Relaxed structures: BeHg3TeS3

In BeHg3TeS3, every Hg atom was replaced by Mg, Zn or Cd. Each began in the structure of BeHg3TeS3, and the atoms and the lattice relaxed within its symmetry.

BeHg3TeS3 (R3m), relaxed in GAM (VASP) (doubtful: this method may have relaxed the cell to another structure than the given one):
{"group": "R3m", "cell": {"a": 8.476, "c": 10.849}, "sites": [["Be", "3a", 0, 0, 0.0748], ["Hg", "9b", 0.1799, 0.3597, 0.3011], ["S", "9b", 0.0521, 0.526, 0.7465], ["Te", "3a", 0, 0, 0.7824]]}

BeHg3TeS3 (R3m), relaxed in PBEsol+D3 (GPAW):
{"group": "R3m", "cell": {"a": 7.964, "c": 10.225}, "sites": [["Be", "3a", 0, 0, 0.0319], ["Hg", "9b", 0.1668, 0.3336, 0.3162], ["S", "9b", 0.0369, 0.5184, 0.7428], ["Te", "3a", 0, 0, 0.7913]]}

BeHg3TeS3 (R3m), relaxed in r2SCAN+D4 (VASP):
{"group": "R3m", "cell": {"a": 8.107, "c": 10.357}, "sites": [["Be", "3a", 0, 0, 0.037], ["Hg", "9b", 0.1692, 0.3384, 0.3144], ["S", "9b", 0.0396, 0.5198, 0.7432], ["Te", "3a", 0, 0, 0.7901]]}

BeHg3TeS3 (R3m), relaxed in HSE12 (our DFT code):
{"group": "R3m", "cell": {"a": 8.127, "c": 10.299}, "sites": [["Be", "3a", 0, 0, 0.0325], ["Hg", "9b", 0.1669, 0.3338, 0.3168], ["S", "9b", 0.0395, 0.5198, 0.7436], ["Te", "3a", 0, 0, 0.7864]]}

BeMg3TeS3 (R3m), relaxed in PBEsol (our DFT code):
{"group": "R3m", "cell": {"a": 7.911, "c": 9.938}, "sites": [["Be", "3a", 0, 0, 0.018], ["Mg", "9b", 0.0196, 0.5098, 0.9913], ["S", "9b", 0.0296, 0.5148, 0.7447], ["Te", "3a", 0, 0, 0.7741]]}

BeMg3TeS3 (R3m), relaxed in r2SCAN (our DFT code):
{"group": "R3m", "cell": {"a": 7.955, "c": 9.95}, "sites": [["Be", "3a", 0, 0, 0.0171], ["Mg", "9b", 0.0202, 0.5101, 0.992], ["S", "9b", 0.028, 0.514, 0.7452], ["Te", "3a", 0, 0, 0.7715]]}

BeMg3TeS3 (R3m), relaxed in GAM (VASP):
{"group": "R3m", "cell": {"a": 8.03, "c": 9.993}, "sites": [["Be", "3a", 0, 0, 0.0174], ["Mg", "9b", 0.0202, 0.5101, 0.9919], ["S", "9b", 0.0263, 0.5131, 0.7454], ["Te", "3a", 0, 0, 0.7706]]}

BeMg3TeS3 (R3m), relaxed in r2SCAN+D4 (VASP):
{"group": "R3m", "cell": {"a": 7.921, "c": 9.907}, "sites": [["Be", "3a", 0, 0, 0.0171], ["Mg", "9b", 0.0205, 0.5103, 0.9919], ["S", "9b", 0.0276, 0.5138, 0.7452], ["Te", "3a", 0, 0, 0.7713]]}

BeMg3TeS3 (R3m), relaxed in HSE12 (our DFT code):
{"group": "R3m", "cell": {"a": 7.933, "c": 9.939}, "sites": [["Be", "3a", 0, 0, 0.0174], ["Mg", "9b", 0.0197, 0.5099, 0.9916], ["S", "9b", 0.0285, 0.5143, 0.745], ["Te", "3a", 0, 0, 0.7726]]}

BeZn3TeS3 (R3m), relaxed in GAM (VASP):
{"group": "R3m", "cell": {"a": 7.844, "c": 9.677}, "sites": [["Be", "3a", 0, 0, 0.0191], ["S", "9b", 0.0215, 0.5108, 0.7461], ["Te", "3a", 0, 0, 0.7651], ["Zn", "9b", 0.0159, 0.5079, 0.9925]]}

BeZn3TeS3 (R3m), relaxed in r2SCAN+D4 (VASP):
{"group": "R3m", "cell": {"a": 7.654, "c": 9.462}, "sites": [["Be", "3a", 0, 0, 0.0169], ["S", "9b", 0.0197, 0.5098, 0.7468], ["Te", "3a", 0, 0, 0.763], ["Zn", "9b", 0.0194, 0.5097, 0.9933]]}

BeZn3TeS3 (R3m), relaxed in HSE12 (our DFT code):
{"group": "R3m", "cell": {"a": 7.701, "c": 9.533}, "sites": [["Be", "3a", 0, 0, 0.0169], ["S", "9b", 0.0212, 0.5106, 0.7465], ["Te", "3a", 0, 0, 0.7645], ["Zn", "9b", 0.0185, 0.5093, 0.9931]]}

BeCd3TeS3 (R3m), relaxed in GAM (VASP):
{"group": "R3m", "cell": {"a": 8.304, "c": 10.414}, "sites": [["Be", "3a", 0, 0, 0.0245], ["Cd", "9b", 0.0114, 0.5057, 0.9896], ["S", "9b", 0.0403, 0.5202, 0.7424], ["Te", "3a", 0, 0, 0.7794]]}

BeCd3TeS3 (R3m), relaxed in PBEsol+D3 (GPAW):
{"group": "R3m", "cell": {"a": 7.955, "c": 10.078}, "sites": [["Be", "3a", 0, 0, 0.0218], ["Cd", "9b", 0.0126, 0.5063, 0.9891], ["S", "9b", 0.0353, 0.5177, 0.7432], ["Te", "3a", 0, 0, 0.7811]]}

BeCd3TeS3 (R3m), relaxed in r2SCAN+D4 (VASP):
{"group": "R3m", "cell": {"a": 8.088, "c": 10.209}, "sites": [["Be", "3a", 0, 0, 0.0209], ["Cd", "9b", 0.0148, 0.5074, 0.9902], ["S", "9b", 0.0379, 0.519, 0.7433], ["Te", "3a", 0, 0, 0.7787]]}

BeCd3TeS3 (R3m), relaxed in HSE12 (our DFT code):
{"group": "R3m", "cell": {"a": 8.107, "c": 10.218}, "sites": [["Be", "3a", 0, 0, 0.0208], ["Cd", "9b", 0.0141, 0.5071, 0.9902], ["S", "9b", 0.0376, 0.5188, 0.7433], ["Te", "3a", 0, 0, 0.7789]]}

BeCd3TeS3 (R3m), held on the lattice of BeHg3TeS3, relaxed in HSE06 (our DFT code):
{"group": "R3m", "cell": {"a": 8.145, "c": 10.316}, "sites": [["Be", "3a", 0, 0, 0.0214], ["Cd", "9b", 0.0132, 0.5066, 0.9896], ["S", "9b", 0.0377, 0.5188, 0.7435], ["Te", "3a", 0, 0, 0.7794]]}

BeCd3TeS3 (R3m), held on the lattice of BeHg3TeS3, relaxed in PBEsol (our DFT code):
{"group": "R3m", "cell": {"a": 8.065, "c": 10.249}, "sites": [["Be", "3a", 0, 0, 0.0214], ["Cd", "9b", 0.0137, 0.5069, 0.9893], ["S", "9b", 0.0366, 0.5183, 0.7435], ["Te", "3a", 0, 0, 0.78]]}

BeCd3TeS3 (R3m), held on the lattice of BeHg3TeS3, relaxed in r2SCAN (our DFT code):
{"group": "R3m", "cell": {"a": 8.136, "c": 10.378}, "sites": [["Be", "3a", 0, 0, 0.022], ["Cd", "9b", 0.0134, 0.5067, 0.9891], ["S", "9b", 0.0372, 0.5186, 0.7438], ["Te", "3a", 0, 0, 0.7793]]}

BeCd3TeS3 (R3m), held on the lattice of BeHg3TeS3, relaxed in GAM (VASP) (doubtful: this method may have relaxed the cell to another structure than the given one):
{"group": "R3m", "cell": {"a": 8.471, "c": 10.847}, "sites": [["Be", "3a", 0, 0, 0.0369], ["Cd", "9b", 0.0057, 0.5028, 0.9854], ["S", "9b", 0.0429, 0.5214, 0.7438], ["Te", "3a", 0, 0, 0.7753]]}

BeCd3TeS3 (R3m), held on the lattice of BeHg3TeS3, relaxed in r2SCAN+D4 (VASP):
{"group": "R3m", "cell": {"a": 8.107, "c": 10.356}, "sites": [["Be", "3a", 0, 0, 0.022], ["Cd", "9b", 0.0133, 0.5066, 0.9889], ["S", "9b", 0.0373, 0.5186, 0.7438], ["Te", "3a", 0, 0, 0.7799]]}

BeCd3TeS3 (R3m), held on the lattice of BeHg3TeS3, relaxed in HSE12 (our DFT code):
{"group": "R3m", "cell": {"a": 8.127, "c": 10.299}, "sites": [["Be", "3a", 0, 0, 0.0213], ["Cd", "9b", 0.0134, 0.5067, 0.9896], ["S", "9b", 0.0373, 0.5187, 0.7436], ["Te", "3a", 0, 0, 0.7792]]}
